Relaxed structures from a DFT study of H at the Σ9 (221)[1-10] symmetric tilt grain boundary in bcc Mo

They can include metastable forms and reference structures, such as a clean host or a free molecule. Learned potentials proposed many of the starting structures, and made any amorphous part.

A periodic cell (1 H and 144 Mo atoms), relaxed in r2SCAN with the first 21 atoms held:
145
Lattice="6.6838 6.6838 0 -6.6838 6.6838 0 0 0 25.7116" pbc="T T T"
Mo -2.228 5.874 0.525
Mo 2.228 5.874 0.525
Mo 0 12.558 0.525
Mo 0 4.36 0.55
Mo -2.228 11.044 0.55
Mo 2.228 11.044 0.55
Mo -2.228 2.847 0.97
Mo 2.228 2.847 0.97
Mo 0 9.531 0.97
Mo 0 1.44 1.784
Mo -2.228 8.124 1.784
Mo 2.228 8.124 1.784
Mo -2.228 5.255 23.908
Mo 2.228 5.255 23.908
Mo 0 11.939 23.908
Mo -4.456 6.87 24.622
Mo 0 6.87 24.622
Mo 4.456 6.87 24.622
Mo 0 1.664 24.924
Mo -2.228 8.348 24.924
Mo 2.228 8.348 24.924
Mo -4.456 6.612 2.276
Mo 0 6.612 2.276
Mo 4.456 6.61 2.279
Mo -2.229 5.047 2.837
Mo 2.226 5.046 2.836
Mo 0 11.73 2.836
Mo -0.001 3.599 3.249
Mo -2.229 10.283 3.248
Mo 2.228 10.283 3.249
Mo -4.457 8.801 3.803
Mo -0.001 8.801 3.803
Mo 4.455 8.803 3.802
Mo -0.002 0.647 4.365
Mo -2.23 7.331 4.365
Mo 2.226 7.331 4.365
Mo -4.458 5.829 4.875
Mo -0.001 5.83 4.875
Mo 4.454 5.83 4.871
Mo -2.23 4.338 5.389
Mo 2.225 4.337 5.388
Mo -0.002 11.021 5.388
Mo -0.003 2.854 5.917
Mo -2.23 9.535 5.916
Mo 2.228 9.538 5.916
Mo -4.46 8.054 6.438
Mo -0.002 8.054 6.438
Mo 4.454 8.056 6.438
Mo -2.23 6.562 6.974
Mo 2.226 6.563 6.973
Mo -0.003 13.247 6.973
Mo -4.456 5.08 7.498
Mo -0.002 5.08 7.498
Mo 4.455 5.077 7.497
Mo -2.231 3.592 8.014
Mo 2.221 3.586 8.006
Mo 0.002 10.27 8.005
Mo -0.002 2.113 8.533
Mo -2.231 8.788 8.524
Mo 2.225 8.798 8.531
Mo -4.461 7.295 9.078
Mo 0 7.294 9.076
Mo 4.453 7.31 9.068
Mo -2.231 5.823 9.594
Mo 2.222 5.823 9.586
Mo 0.002 12.506 9.585
Mo -2.234 11.023 10.093
Mo 0.001 4.342 10.158
Mo 2.22 11.029 10.163
Mo -2.231 2.867 10.634
Mo 2.221 2.852 10.636
Mo 0 9.527 10.628
Mo -2.231 8.108 11.041
Mo 0.003 1.435 11.053
Mo 2.221 8.123 11.051
Mo 4.45 6.572 11.725
Mo -4.462 6.483 11.78
Mo 0.008 6.484 11.776
H 4.63 4.698 12.11
Mo -2.227 5.024 12.079
Mo 2.24 5.023 12.067
Mo -0.027 11.682 12.074
Mo -0.007 0.799 13.383
Mo -2.229 2.324 13.407
Mo 2.225 2.321 13.409
Mo -2.227 7.496 13.378
Mo 2.232 7.489 13.384
Mo 0.003 9.002 13.414
Mo 0 3.837 13.811
Mo 2.225 10.524 13.808
Mo -2.231 10.516 13.911
Mo -2.23 5.241 14.646
Mo 2.22 5.239 14.654
Mo 0.014 11.927 14.66
Mo -4.455 6.755 15.139
Mo -0.001 6.753 15.137
Mo 4.456 6.757 15.139
Mo 0 1.634 15.695
Mo -2.229 8.31 15.705
Mo 2.227 8.317 15.698
Mo -2.228 3.083 16.107
Mo 2.219 3.078 16.117
Mo 0.009 9.762 16.116
Mo -4.453 4.562 16.669
Mo -0.002 4.563 16.667
Mo 4.456 4.562 16.668
Mo -2.229 6.032 17.229
Mo 2.226 6.034 17.229
Mo 0 12.718 17.231
Mo -4.458 7.535 17.739
Mo 0 7.535 17.739
Mo 4.456 7.535 17.736
Mo -0.004 2.345 18.25
Mo -2.229 9.028 18.252
Mo 2.229 9.028 18.251
Mo -2.228 3.828 18.781
Mo 2.227 3.828 18.781
Mo 0 10.512 18.781
Mo -4.457 5.311 19.303
Mo -0.001 5.311 19.302
Mo 4.454 5.311 19.302
Mo -0.001 0.12 19.837
Mo -2.229 6.803 19.838
Mo 2.228 6.804 19.837
Mo -4.456 8.286 20.359
Mo 0.001 8.286 20.359
Mo 4.456 8.286 20.359
Mo -0.001 3.096 20.875
Mo -2.229 9.779 20.876
Mo 2.228 9.78 20.875
Mo -2.229 4.571 21.393
Mo 2.227 4.571 21.393
Mo -0.001 11.255 21.393
Mo -4.456 6.071 21.94
Mo -0.001 6.071 21.939
Mo 4.455 6.07 21.939
Mo -0.001 0.864 22.45
Mo -2.229 7.548 22.45
Mo 2.227 7.547 22.45
Mo -2.228 2.344 23.014
Mo 2.227 2.344 23.015
Mo 0 9.028 23.015
Mo -0.001 3.828 23.498
Mo -2.229 10.512 23.497
Mo 2.227 10.512 23.497

A periodic cell (1 H and 144 Mo atoms), relaxed in r2SCAN with the first 21 atoms held:
145
Lattice="6.6838 6.6838 0 -6.6838 6.6838 0 0 0 25.7116" pbc="T T T"
Mo -2.228 5.874 0.525
Mo 2.228 5.874 0.525
Mo 0 12.558 0.525
Mo 0 4.36 0.55
Mo -2.228 11.044 0.55
Mo 2.228 11.044 0.55
Mo -2.228 2.847 0.97
Mo 2.228 2.847 0.97
Mo 0 9.531 0.97
Mo 0 1.44 1.784
Mo -2.228 8.124 1.784
Mo 2.228 8.124 1.784
Mo -2.228 5.255 23.908
Mo 2.228 5.255 23.908
Mo 0 11.939 23.908
Mo -4.456 6.87 24.622
Mo 0 6.87 24.622
Mo 4.456 6.87 24.622
Mo 0 1.664 24.924
Mo -2.228 8.348 24.924
Mo 2.228 8.348 24.924
Mo -4.457 6.612 2.277
Mo 0 6.613 2.276
Mo 4.455 6.612 2.276
Mo -2.23 5.048 2.837
Mo 2.226 5.048 2.838
Mo -0.002 11.732 2.837
Mo -0.002 3.6 3.249
Mo -2.229 10.284 3.249
Mo 2.227 10.284 3.249
Mo -4.457 8.803 3.804
Mo -0.002 8.803 3.804
Mo 4.455 8.803 3.804
Mo -0.004 0.649 4.365
Mo -2.231 7.333 4.365
Mo 2.225 7.333 4.366
Mo -4.458 5.831 4.874
Mo -0.002 5.831 4.875
Mo 4.453 5.831 4.875
Mo -2.231 4.339 5.389
Mo 2.224 4.34 5.389
Mo -0.004 11.023 5.389
Mo -0.003 2.856 5.918
Mo -2.231 9.54 5.918
Mo 2.225 9.539 5.917
Mo -4.461 8.058 6.438
Mo -0.005 8.057 6.439
Mo 4.451 8.057 6.439
Mo -2.232 6.566 6.974
Mo 2.224 6.566 6.974
Mo -0.004 13.249 6.973
Mo -4.459 5.083 7.497
Mo -0.002 5.084 7.496
Mo 4.451 5.084 7.496
Mo -2.231 3.591 8.01
Mo 2.224 3.593 8.013
Mo -0.006 10.274 8.012
Mo -0.005 2.117 8.532
Mo -2.233 8.8 8.531
Mo 2.223 8.797 8.531
Mo -4.463 7.305 9.069
Mo -0.005 7.301 9.077
Mo 4.451 7.3 9.075
Mo -2.231 5.822 9.584
Mo 2.223 5.825 9.59
Mo -0.009 12.507 9.586
Mo 2.224 11.027 10.136
Mo -0.008 4.348 10.154
Mo -2.233 11.029 10.153
Mo -2.236 2.859 10.638
Mo 2.222 2.866 10.638
Mo -0.006 9.546 10.64
Mo -2.229 8.122 11.049
Mo 2.222 8.12 11.05
Mo -0.011 1.441 11.052
Mo -4.476 6.533 11.708
Mo -0.004 6.499 11.761
Mo 4.452 6.504 11.757
Mo -2.221 5.014 12.063
Mo 2.225 5.032 12.073
Mo -0.009 11.712 12.066
H -3.638 5.639 13.349
Mo 0 0.799 13.382
Mo -2.222 2.312 13.405
Mo 2.225 2.323 13.401
Mo -2.233 7.49 13.382
Mo 2.229 7.496 13.382
Mo -0.014 8.995 13.397
Mo 0.011 3.824 13.82
Mo -2.239 10.512 13.812
Mo 2.223 10.508 13.833
Mo 2.228 5.236 14.645
Mo -0.011 11.912 14.647
Mo -2.183 5.221 14.681
Mo -4.453 6.751 15.145
Mo 0.007 6.755 15.14
Mo 4.455 6.751 15.136
Mo 0.002 1.628 15.696
Mo -2.224 8.314 15.696
Mo 2.228 8.315 15.698
Mo -2.221 3.07 16.118
Mo 2.232 3.077 16.106
Mo -0.001 9.762 16.11
Mo -4.452 4.557 16.669
Mo 0.009 4.558 16.673
Mo 4.456 4.56 16.664
Mo -2.224 6.031 17.236
Mo 2.23 6.029 17.228
Mo 0 12.713 17.226
Mo -4.454 7.53 17.733
Mo 0.002 7.532 17.737
Mo 4.458 7.531 17.737
Mo 0.003 2.34 18.249
Mo -2.228 9.026 18.249
Mo 2.229 9.024 18.251
Mo -2.225 3.824 18.782
Mo 2.232 3.824 18.781
Mo 0.001 10.508 18.779
Mo -4.456 5.308 19.302
Mo 0.003 5.307 19.303
Mo 4.457 5.308 19.301
Mo 0.002 0.116 19.836
Mo -2.228 6.801 19.836
Mo 2.229 6.801 19.836
Mo -4.454 8.283 20.359
Mo 0.002 8.284 20.359
Mo 4.459 8.283 20.359
Mo 0.001 3.093 20.875
Mo -2.227 9.778 20.874
Mo 2.229 9.777 20.874
Mo -2.227 4.569 21.393
Mo 2.229 4.569 21.393
Mo 0 11.253 21.392
Mo -4.455 6.069 21.939
Mo 0.001 6.069 21.939
Mo 4.456 6.069 21.939
Mo 2.228 7.546 22.45
Mo 0 0.862 22.45
Mo -2.228 7.546 22.45
Mo -2.228 2.343 23.014
Mo 2.228 2.343 23.013
Mo 0 9.027 23.014
Mo 0 3.827 23.497
Mo -2.228 10.511 23.498
Mo 2.227 10.511 23.497

A periodic cell (1 H and 144 Mo atoms), relaxed in r2SCAN with the first 21 atoms held:
145
Lattice="6.6838 6.6838 0 -6.6838 6.6838 0 0 0 25.7116" pbc="T T T"
Mo -2.228 5.874 0.525
Mo 2.228 5.874 0.525
Mo 0 12.558 0.525
Mo 0 4.36 0.55
Mo -2.228 11.044 0.55
Mo 2.228 11.044 0.55
Mo -2.228 2.847 0.97
Mo 2.228 2.847 0.97
Mo 0 9.531 0.97
Mo 0 1.44 1.784
Mo -2.228 8.124 1.784
Mo 2.228 8.124 1.784
Mo -2.228 5.255 23.908
Mo 2.228 5.255 23.908
Mo 0 11.939 23.908
Mo -4.456 6.87 24.622
Mo 0 6.87 24.622
Mo 4.456 6.87 24.622
Mo 0 1.664 24.924
Mo -2.228 8.348 24.924
Mo 2.228 8.348 24.924
Mo -4.456 6.611 2.276
Mo 0 6.611 2.276
Mo 4.455 6.61 2.277
Mo -2.229 5.046 2.837
Mo 2.226 5.046 2.836
Mo -0.001 11.73 2.836
Mo -0.002 3.599 3.249
Mo -2.229 10.282 3.248
Mo 2.227 10.283 3.249
Mo -4.457 8.8 3.802
Mo -0.001 8.801 3.803
Mo 4.455 8.801 3.803
Mo -0.003 0.646 4.365
Mo -2.231 7.33 4.365
Mo 2.225 7.331 4.365
Mo -4.458 5.827 4.874
Mo -0.002 5.829 4.874
Mo 4.454 5.829 4.873
Mo -2.231 4.336 5.389
Mo 2.226 4.337 5.388
Mo -0.003 11.02 5.389
Mo -0.005 2.852 5.915
Mo -2.23 9.536 5.916
Mo 2.226 9.536 5.917
Mo -4.46 8.052 6.436
Mo -0.002 8.053 6.438
Mo 4.451 8.053 6.438
Mo -2.231 6.56 6.974
Mo 2.225 6.563 6.973
Mo -0.004 13.245 6.973
Mo -4.457 5.078 7.498
Mo -0.004 5.08 7.497
Mo 4.454 5.079 7.5
Mo -2.232 3.587 8.013
Mo 2.22 3.584 8
Mo 0 10.268 8.01
Mo -0.007 2.109 8.528
Mo -2.231 8.792 8.522
Mo 2.224 8.795 8.533
Mo -4.463 7.288 9.069
Mo -0.003 7.297 9.078
Mo 4.451 7.302 9.073
Mo -2.231 5.821 9.596
Mo 2.221 5.819 9.585
Mo -0.004 12.501 9.591
Mo -2.228 11.026 10.116
Mo -0.005 4.341 10.15
Mo 2.223 11.022 10.157
Mo 2.206 2.838 10.596
Mo -2.232 2.858 10.64
Mo -0.005 9.538 10.637
Mo -2.234 8.102 11.042
Mo -0.004 1.429 11.052
Mo 2.224 8.11 11.052
Mo 4.457 6.51 11.745
Mo -4.466 6.488 11.762
Mo 0.006 6.497 11.769
Mo -2.229 5.02 12.078
Mo 2.242 5.028 12.067
H -3.308 10.048 12.118
Mo -0.015 11.704 12.074
Mo -0.003 0.802 13.385
Mo -2.224 2.319 13.408
Mo 2.225 2.316 13.411
Mo -2.218 7.473 13.381
Mo 2.237 7.491 13.386
Mo 0.003 9.002 13.409
Mo -0.003 3.832 13.825
Mo 2.229 10.516 13.817
Mo -2.206 10.513 13.917
Mo -2.224 5.233 14.651
Mo 2.223 5.242 14.655
Mo 0.013 11.921 14.651
Mo -4.449 6.751 15.137
Mo 0.004 6.75 15.139
Mo 4.46 6.757 15.138
Mo 0.006 1.63 15.696
Mo -2.226 8.312 15.698
Mo 2.229 8.313 15.701
Mo -2.227 3.077 16.111
Mo 2.224 3.075 16.118
Mo 0.011 9.759 16.119
Mo -4.451 4.558 16.671
Mo 0.001 4.558 16.67
Mo 4.46 4.56 16.666
Mo -2.226 6.028 17.23
Mo 2.23 6.03 17.23
Mo 0.003 12.713 17.229
Mo -4.452 7.533 17.739
Mo 0.001 7.532 17.739
Mo 4.459 7.533 17.738
Mo 0 2.34 18.251
Mo -2.227 9.026 18.251
Mo 2.231 9.025 18.253
Mo -2.226 3.826 18.782
Mo 2.23 3.825 18.782
Mo 0.002 10.509 18.782
Mo -4.456 5.308 19.303
Mo 0.002 5.307 19.303
Mo 4.457 5.308 19.303
Mo 0.001 0.117 19.837
Mo -2.227 6.801 19.838
Mo 2.229 6.801 19.838
Mo -4.454 8.283 20.359
Mo 0.002 8.283 20.359
Mo 4.458 8.283 20.36
Mo 0 3.094 20.875
Mo -2.227 9.777 20.876
Mo 2.229 9.778 20.875
Mo -2.228 4.57 21.393
Mo 2.228 4.569 21.394
Mo 0.001 11.253 21.394
Mo -4.456 6.07 21.939
Mo 0 6.069 21.939
Mo 4.457 6.069 21.939
Mo 0 0.862 22.45
Mo -2.228 7.546 22.451
Mo 2.228 7.546 22.451
Mo -2.228 2.343 23.015
Mo 2.228 2.343 23.015
Mo 0 9.027 23.015
Mo -0.001 3.828 23.498
Mo -2.229 10.511 23.498
Mo 2.227 10.511 23.498

A periodic cell (1 H and 144 Mo atoms), relaxed in r2SCAN with the first 21 atoms held:
145
Lattice="6.6838 6.6838 0 -6.6838 6.6838 0 0 0 25.7116" pbc="T T T"
Mo -2.228 5.874 0.525
Mo 2.228 5.874 0.525
Mo 0 12.558 0.525
Mo 0 4.36 0.55
Mo -2.228 11.044 0.55
Mo 2.228 11.044 0.55
Mo -2.228 2.847 0.97
Mo 2.228 2.847 0.97
Mo 0 9.531 0.97
Mo 0 1.44 1.784
Mo -2.228 8.124 1.784
Mo 2.228 8.124 1.784
Mo -2.228 5.255 23.908
Mo 2.228 5.255 23.908
Mo 0 11.939 23.908
Mo -4.456 6.87 24.622
Mo 0 6.87 24.622
Mo 4.456 6.87 24.622
Mo 0 1.664 24.924
Mo -2.228 8.348 24.924
Mo 2.228 8.348 24.924
Mo -4.458 6.619 2.275
Mo -0.002 6.621 2.275
Mo 4.454 6.619 2.278
Mo -2.23 5.059 2.839
Mo 2.223 5.058 2.839
Mo -0.004 11.741 2.839
Mo -0.003 3.61 3.245
Mo -2.231 10.295 3.246
Mo 2.224 10.294 3.245
Mo -4.458 8.816 3.803
Mo -0.003 8.816 3.801
Mo 4.451 8.817 3.802
Mo -0.005 0.667 4.363
Mo -2.234 7.351 4.363
Mo 2.223 7.35 4.364
Mo -4.46 5.849 4.872
Mo 4.45 5.849 4.872
Mo -0.006 5.851 4.875
Mo -2.236 4.358 5.385
Mo 2.223 4.358 5.385
Mo -0.006 11.046 5.387
Mo -0.007 2.878 5.913
Mo -2.232 9.563 5.916
Mo 2.22 9.563 5.916
Mo -4.465 8.081 6.439
Mo -0.008 8.084 6.435
Mo 4.45 8.081 6.438
Mo -2.237 6.594 6.967
Mo 2.222 6.595 6.967
Mo -0.008 13.275 6.966
Mo -4.458 5.109 7.494
Mo -0.007 5.111 7.491
Mo 4.443 5.109 7.493
Mo -2.233 3.622 8.01
Mo 2.215 3.622 8.01
Mo -0.009 10.309 8.013
Mo -0.009 2.147 8.539
Mo -2.236 8.828 8.533
Mo 2.215 8.829 8.532
Mo -4.474 7.338 9.068
Mo -0.011 7.338 9.058
Mo 4.454 7.337 9.066
Mo -2.239 5.857 9.582
Mo 2.216 5.857 9.581
Mo -0.01 12.527 9.578
Mo -0.013 4.383 10.127
Mo -2.241 11.059 10.142
Mo 2.218 11.059 10.145
Mo -2.25 2.897 10.648
Mo 2.225 2.898 10.649
Mo -0.012 9.582 10.647
Mo -0.01 1.458 11.07
Mo -2.255 8.161 11.064
Mo 2.234 8.159 11.06
Mo -4.477 6.554 11.722
Mo -0.015 6.603 11.704
Mo 4.449 6.55 11.713
Mo -2.249 5.076 12.094
Mo 2.224 5.082 12.08
Mo -0.014 11.742 12.067
Mo -0.036 3.74 12.848
Mo -0.014 0.748 13.409
Mo -2.247 2.271 13.389
Mo 2.228 2.288 13.392
Mo -2.224 7.447 13.385
Mo 2.202 7.442 13.383
Mo -0.004 8.992 13.407
Mo -2.221 10.484 13.822
Mo 2.233 10.48 13.818
H 1.095 3.436 14.601
Mo -2.208 5.173 14.677
Mo 2.208 5.176 14.687
Mo 0.007 11.862 14.653
Mo -4.439 6.699 15.122
Mo -0.004 6.696 15.126
Mo 4.44 6.701 15.113
Mo 0.003 1.601 15.711
Mo -2.212 8.271 15.703
Mo 2.219 8.271 15.7
Mo -2.223 3.03 16.122
Mo 0.004 9.722 16.117
Mo 2.251 3.018 16.165
Mo -4.453 4.52 16.66
Mo 0 4.522 16.69
Mo 4.464 4.524 16.664
Mo -2.229 5.992 17.225
Mo 2.234 5.995 17.231
Mo 0.002 12.694 17.21
Mo -4.445 7.491 17.74
Mo 0.004 7.504 17.738
Mo 4.454 7.497 17.733
Mo 2.23 8.995 18.249
Mo 0.002 2.306 18.265
Mo -2.221 8.993 18.256
Mo -2.232 3.791 18.784
Mo 2.239 3.793 18.792
Mo 0.004 10.477 18.782
Mo -4.461 5.281 19.298
Mo 0.001 5.281 19.295
Mo 4.465 5.284 19.299
Mo 0.002 0.092 19.835
Mo -2.226 6.774 19.837
Mo 2.231 6.776 19.837
Mo -4.45 8.26 20.361
Mo 0.004 8.26 20.358
Mo 4.456 8.261 20.359
Mo 0.001 3.074 20.874
Mo -2.226 9.757 20.877
Mo 2.231 9.757 20.875
Mo -2.225 4.553 21.389
Mo 2.227 4.553 21.39
Mo 0.001 11.234 21.392
Mo -4.455 6.054 21.939
Mo 0.001 6.054 21.941
Mo 4.457 6.056 21.939
Mo 0.001 0.85 22.447
Mo -2.226 7.534 22.448
Mo 2.228 7.534 22.447
Mo -2.226 2.333 23.016
Mo 2.227 2.333 23.016
Mo 0 9.018 23.015
Mo -0.001 3.821 23.497
Mo -2.229 10.505 23.496
Mo 2.228 10.505 23.495

A periodic cell (1 H and 144 Mo atoms), relaxed in r2SCAN with the first 21 atoms held:
145
Lattice="6.6838 6.6838 0 -6.6838 6.6838 0 0 0 25.7116" pbc="T T T"
Mo -2.228 5.874 0.525
Mo 2.228 5.874 0.525
Mo 0 12.558 0.525
Mo 0 4.36 0.55
Mo -2.228 11.044 0.55
Mo 2.228 11.044 0.55
Mo -2.228 2.847 0.97
Mo 2.228 2.847 0.97
Mo 0 9.531 0.97
Mo 0 1.44 1.784
Mo -2.228 8.124 1.784
Mo 2.228 8.124 1.784
Mo -2.228 5.255 23.908
Mo 2.228 5.255 23.908
Mo 0 11.939 23.908
Mo -4.456 6.87 24.622
Mo 0 6.87 24.622
Mo 4.456 6.87 24.622
Mo 0 1.664 24.924
Mo -2.228 8.348 24.924
Mo 2.228 8.348 24.924
Mo -4.455 6.619 2.277
Mo 0.001 6.62 2.276
Mo 4.457 6.621 2.275
Mo -2.226 5.058 2.839
Mo 2.232 5.059 2.839
Mo 0.001 11.742 2.839
Mo 0.002 3.611 3.245
Mo -2.225 10.295 3.245
Mo 2.231 10.295 3.246
Mo -4.455 8.817 3.803
Mo 0.004 8.817 3.803
Mo 4.458 8.817 3.801
Mo 0.003 0.668 4.363
Mo -2.226 7.351 4.363
Mo 2.23 7.351 4.363
Mo -4.453 5.85 4.872
Mo 0.005 5.849 4.871
Mo 4.46 5.851 4.875
Mo -2.224 4.363 5.387
Mo 2.23 4.359 5.385
Mo 0.005 11.042 5.385
Mo 0.002 2.88 5.916
Mo -2.224 9.563 5.912
Mo 2.234 9.564 5.916
Mo -4.45 8.082 6.439
Mo 0.002 8.082 6.438
Mo 4.46 8.085 6.435
Mo -2.223 6.592 6.966
Mo 2.232 6.596 6.966
Mo 0.007 13.279 6.968
Mo -4.454 5.11 7.493
Mo 0.011 5.11 7.494
Mo 4.463 5.112 7.491
Mo -2.222 3.626 8.013
Mo 2.238 3.623 8.009
Mo 0.002 10.307 8.011
Mo 0.005 2.147 8.534
Mo -2.222 8.833 8.539
Mo 2.238 8.83 8.531
Mo -4.441 7.339 9.067
Mo -0.001 7.339 9.066
Mo 4.463 7.339 9.057
Mo -2.221 5.844 9.577
Mo 2.237 5.857 9.581
Mo 0.009 12.543 9.581
Mo 0.009 4.376 10.142
Mo -2.218 11.068 10.127
Mo 2.234 11.061 10.145
Mo -2.221 2.899 10.648
Mo 0.017 9.583 10.648
Mo 2.227 2.899 10.651
Mo 0.026 1.477 11.064
Mo -2.22 8.143 11.07
Mo 2.221 8.161 11.06
Mo -4.438 6.555 11.722
Mo 0.003 6.55 11.715
Mo 4.468 6.605 11.704
Mo -2.216 5.059 12.067
Mo 2.228 5.085 12.081
Mo 0.017 11.761 12.092
Mo -2.197 10.425 12.852
Mo -0.006 0.76 13.386
Mo -2.226 2.309 13.406
Mo 2.224 2.286 13.391
Mo -2.218 7.434 13.408
Mo 2.251 7.447 13.382
Mo 0.014 8.959 13.39
Mo -0.009 3.801 13.826
Mo 2.219 10.481 13.816
H 3.358 3.441 14.605
Mo -2.238 5.179 14.653
Mo 2.246 5.181 14.685
Mo -0.022 11.856 14.678
Mo -4.475 6.7 15.123
Mo 0.013 6.702 15.112
Mo 4.458 6.697 15.125
Mo -0.02 1.589 15.703
Mo -2.235 8.286 15.711
Mo 2.233 8.272 15.7
Mo -2.234 3.039 16.118
Mo -0.006 9.715 16.122
Mo 2.203 3.019 16.165
Mo -4.461 4.521 16.661
Mo -0.011 4.525 16.663
Mo 4.454 4.524 16.69
Mo -2.233 6.011 17.21
Mo 2.217 5.996 17.23
Mo -0.003 12.678 17.226
Mo -4.469 7.492 17.741
Mo -0.001 7.498 17.731
Mo 4.449 7.505 17.738
Mo 2.223 8.995 18.25
Mo -0.01 2.31 18.255
Mo -2.234 8.99 18.265
Mo -2.233 3.794 18.782
Mo 2.215 3.794 18.792
Mo 0.002 10.476 18.783
Mo -4.455 5.282 19.298
Mo -0.013 5.284 19.299
Mo 4.451 5.282 19.295
Mo -0.005 0.09 19.837
Mo -2.232 6.776 19.835
Mo 2.223 6.777 19.837
Mo -4.462 8.26 20.361
Mo -0.001 8.261 20.359
Mo 4.451 8.261 20.358
Mo -0.004 3.074 20.877
Mo -2.231 9.758 20.874
Mo 2.223 9.758 20.875
Mo -2.231 4.55 21.392
Mo 2.226 4.554 21.39
Mo -0.005 11.237 21.389
Mo -4.459 6.055 21.939
Mo -0.003 6.054 21.939
Mo 4.453 6.054 21.941
Mo -0.004 0.85 22.447
Mo -2.23 7.534 22.446
Mo 2.226 7.535 22.447
Mo -2.231 2.335 23.015
Mo 2.228 2.333 23.016
Mo -0.003 9.017 23.015
Mo -0.002 3.821 23.496
Mo -2.23 10.505 23.497
Mo 2.224 10.506 23.496

A periodic cell (1 H and 143 Mo atoms), relaxed in r2SCAN with the first 21 atoms held:
144
Lattice="6.6838 6.6838 0 -6.6838 6.6838 0 0 0 25.7116" pbc="T T T"
Mo -2.228 5.874 0.525
Mo 2.228 5.874 0.525
Mo 0 12.558 0.525
Mo 0 4.36 0.55
Mo -2.228 11.044 0.55
Mo 2.228 11.044 0.55
Mo -2.228 2.847 0.97
Mo 2.228 2.847 0.97
Mo 0 9.531 0.97
Mo 0 1.44 1.784
Mo -2.228 8.124 1.784
Mo 2.228 8.124 1.784
Mo -2.228 5.255 23.908
Mo 2.228 5.255 23.908
Mo 0 11.939 23.908
Mo -4.456 6.87 24.622
Mo 0 6.87 24.622
Mo 4.456 6.87 24.622
Mo 0 1.664 24.924
Mo -2.228 8.348 24.924
Mo 2.228 8.348 24.924
Mo -4.455 6.597 2.292
Mo 0.002 6.599 2.287
Mo 4.455 6.597 2.288
Mo -2.23 5.03 2.849
Mo 2.227 5.027 2.847
Mo 0.001 11.713 2.849
Mo -0.001 3.581 3.269
Mo -2.227 10.264 3.269
Mo 2.227 10.262 3.263
Mo -4.456 8.772 3.825
Mo 0.002 8.774 3.831
Mo 4.455 8.774 3.83
Mo -0.006 0.616 4.386
Mo -2.224 7.3 4.386
Mo 2.227 7.299 4.39
Mo -4.457 5.793 4.906
Mo 0.001 5.793 4.902
Mo 4.453 5.793 4.902
Mo -2.233 4.296 5.414
Mo 2.227 4.302 5.414
Mo 0.003 10.98 5.414
Mo 0.004 2.811 5.95
Mo -2.232 9.496 5.95
Mo 2.228 9.485 5.959
Mo -4.457 8.004 6.464
Mo 0.004 8.007 6.472
Mo 4.449 8.006 6.472
Mo -2.215 6.507 7.012
Mo 2.227 6.503 7.019
Mo -0.015 13.192 7.012
Mo -4.455 5.026 7.53
Mo -0.006 5.025 7.533
Mo 4.462 5.024 7.533
Mo -2.238 3.511 8.059
Mo 2.228 3.55 8.064
Mo 0.009 10.195 8.059
Mo -0.02 2.052 8.549
Mo -2.21 8.736 8.549
Mo 2.227 8.709 8.58
Mo -4.456 7.226 9.107
Mo 0.041 7.209 9.157
Mo 4.413 7.208 9.156
Mo -2.225 5.747 9.623
Mo -0.003 12.431 9.622
Mo 2.228 5.787 9.657
Mo -0.033 4.235 10.208
Mo -2.194 10.919 10.208
Mo 2.227 10.965 10.196
Mo 2.227 2.743 10.61
H 2.229 9.06 10.563
Mo -2.325 2.715 10.713
Mo 0.094 9.398 10.713
Mo -0.037 1.37 11.024
Mo -2.192 8.056 11.025
Mo -4.454 6.429 11.856
Mo 2.229 4.839 12.032
Mo 0.037 6.356 12.001
Mo 4.423 6.357 11.997
Mo -2.226 4.942 12.078
Mo 0.001 11.628 12.079
Mo 2.231 7.727 12.818
Mo 0.004 0.855 13.35
Mo -2.225 7.538 13.349
Mo -2.216 2.396 13.438
Mo 2.23 2.371 13.435
Mo -0.006 9.082 13.438
Mo 0.003 3.889 13.839
Mo -2.229 10.572 13.838
Mo 2.23 10.602 13.798
Mo 2.23 5.427 14.482
Mo -2.22 5.325 14.62
Mo -0.005 12.009 14.62
Mo 0.039 6.835 15.048
Mo 4.42 6.834 15.048
Mo -4.454 6.814 15.124
Mo 2.229 8.35 15.497
Mo 0.007 1.683 15.677
Mo -2.234 8.368 15.676
Mo -2.239 3.128 16.073
Mo 2.23 3.151 16.065
Mo 0.014 9.812 16.073
Mo -4.455 4.599 16.637
Mo 0.019 4.625 16.618
Mo 4.439 4.625 16.619
Mo 2.228 6.095 17.143
Mo -2.215 6.084 17.193
Mo -0.013 12.768 17.193
Mo -4.455 7.576 17.714
Mo 0.018 7.587 17.68
Mo 4.438 7.587 17.68
Mo 0.001 2.391 18.221
Mo -2.228 9.076 18.221
Mo 2.228 9.059 18.199
Mo -2.225 3.865 18.747
Mo 2.229 3.872 18.746
Mo -0.002 10.55 18.746
Mo -4.456 5.344 19.27
Mo 0.007 5.35 19.265
Mo 4.448 5.351 19.265
Mo -0.007 0.151 19.807
Mo -2.221 6.835 19.808
Mo 2.228 6.835 19.799
Mo -4.455 8.313 20.338
Mo 0.002 8.312 20.328
Mo 4.455 8.313 20.328
Mo 2.228 9.803 20.845
Mo 0 3.121 20.851
Mo -2.228 9.805 20.851
Mo -2.228 4.593 21.37
Mo 2.228 4.595 21.37
Mo -0.001 11.277 21.369
Mo -4.457 6.085 21.918
Mo 0.002 6.085 21.92
Mo 4.454 6.086 21.92
Mo -0.002 0.876 22.437
Mo -2.226 7.56 22.437
Mo 2.228 7.562 22.433
Mo -2.228 2.353 22.994
Mo 2.228 2.352 22.995
Mo 0.001 9.038 22.994
Mo -0.001 3.836 23.482
Mo -2.228 10.52 23.481
Mo 2.228 10.52 23.481
